Relaxed surfaces of InAgI2 (I4/mcm)

Miller indices refer to the conventional cell with roughly a = 8.3 Å, c = 7.7 Å. A slab's termination, or an adsorbate's site, needn't be the most stable one. Unless it was free, the lattice is the bulk crystal's, which may come from another functional.

A (211) slab (8 Ag, 16 I and 8 In atoms), relaxed in r2SCAN:
32
Lattice="7.0761 0 0 -0.8374 11.3522 0 0 0 26.2188" pbc="T T F"
I 0.39 0.991 7.079
In 3.491 7.172 7.484
I 4.29 3.898 7.842
I -0.343 7.533 7.826
Ag 2.74 1.636 8.431
I 3.312 10.444 8.713
Ag 0.398 10.232 8.769
In 0.886 4.537 9.24
In 5.933 1.734 9.792
Ag 5.753 7.342 10.509
I 2.848 6.888 10.726
I 2.448 2.101 11.374
I -0.529 9.917 11.471
Ag 3.726 4.494 12.136
I 6.472 5.12 12.129
In 3.22 10.198 12.152
I 5.6 1.477 14.09
Ag 1.271 2.104 14.083
In 0.939 7.752 14.067
I 4.688 8.033 14.748
I 2.548 4.496 14.845
I 1.311 11.062 15.493
Ag 5.483 10.608 15.71
In 6.139 4.863 16.427
In 4.111 2.061 16.979
Ag 3.761 7.718 17.45
I 0.847 7.505 17.506
Ag 2.256 4.962 17.788
I 0.706 2.699 18.377
I 4.503 10.417 18.393
In 0.668 10.777 18.735
I 4.606 5.606 19.14

A (110) slab (6 Ag, 12 I and 6 In atoms), relaxed in r2SCAN with the first 12 atoms held:
24
Lattice="7.0761 0 0 -2.917 6.4469 0 0 0 32.2383" pbc="T T F"
I 4.578 1.612 12.322
In 1.04 1.612 13.146
In 3.119 4.835 13.146
I -0.419 4.835 13.97
Ag 3.538 0 16.119
I 6.384 0.447 16.119
I 2.772 2.777 16.119
Ag -1.458 3.223 16.119
I -0.419 4.835 18.268
In 1.04 1.612 19.092
In 3.119 4.835 19.092
I 4.578 1.612 19.916
In 1.04 1.612 7.757
I 4.578 1.612 7.889
Ag 3.585 0.089 10.073
Ag 5.57 3.134 10.073
I 1.334 3.695 10.185
I -2.171 5.976 10.185
I 1.334 3.695 22.053
I -2.171 5.976 22.053
Ag 3.585 0.089 22.165
Ag 5.57 3.134 22.165
I 4.578 1.612 24.349
In 1.04 1.612 24.482

A (101) slab (6 Ag, 12 I and 6 In atoms), relaxed in r2SCAN with the first 8 atoms held:
24
Lattice="7.0761 0 0 -2.0796 6.7637 0 0 0 29.3545" pbc="T T F"
I 2.772 6.518 12.868
In 3.119 2.923 13.26
Ag -1.458 6.305 13.26
I -0.419 3.647 13.653
I 1.661 0.662 15.702
In 5.199 1.387 16.094
Ag 0.621 4.769 16.094
I 3.467 4.556 16.487
I 0.92 2.716 7.02
In -1.207 6.345 7.602
I 2.584 6.526 7.812
Ag 3.156 2.05 8.49
In 1.096 4.289 10.036
I 4.679 3.72 10.115
Ag 5.453 0.932 10.331
I 1.314 0.783 10.747
I -0.072 3.527 18.608
Ag 2.866 3.377 19.024
I 3.639 0.59 19.24
In 0.146 0.021 19.319
Ag 5.162 2.26 20.864
I 3.655 4.548 21.543
In 0.37 4.729 21.753
I 0.322 1.594 22.335

A (312) slab (10 Ag, 20 I and 10 In atoms), relaxed in r2SCAN with the first 14 atoms held:
40
Lattice="7.0761 0 0 1.2422 17.5407 0 0 0 25.3272" pbc="T T F"
I 4.852 14.489 10.781
I 1.661 17.459 10.965
In 3.957 0.477 11.571
In 1.04 9.247 11.571
I 4.578 9.806 12.177
I 1.387 12.776 12.361
Ag 1.458 3.677 12.664
Ag 5.618 12.448 12.664
I 5.689 3.349 12.966
I 2.498 6.319 13.151
In 6.036 6.878 13.756
In 3.119 15.648 13.756
I 6.657 16.207 14.362
I 2.225 1.636 14.546
In 5.44 14.427 7.399
I 1.623 14.342 7.669
I 4.21 0.027 7.964
I 2.52 8.094 8.515
I 6.475 10.942 8.609
Ag 3.119 16.411 8.805
Ag 5.151 8.619 9.255
In 3.317 11.401 9.357
In 6.35 3.019 9.652
I 2.552 3.438 10.028
I 6.378 6.291 10.268
Ag 3.486 6.168 10.355
Ag 7.757 14.766 10.354
Ag 6.395 1.359 14.973
Ag 3.591 9.957 14.972
I 0.698 9.835 15.059
I 4.524 12.687 15.299
In 7.802 13.106 15.676
In 3.759 4.724 15.97
Ag 1.925 7.506 16.072
Ag 5.199 17.255 16.522
I 0.601 5.184 16.718
I 4.556 8.031 16.812
I 2.866 16.098 17.363
I 5.453 1.783 17.658
In 1.636 1.699 17.929
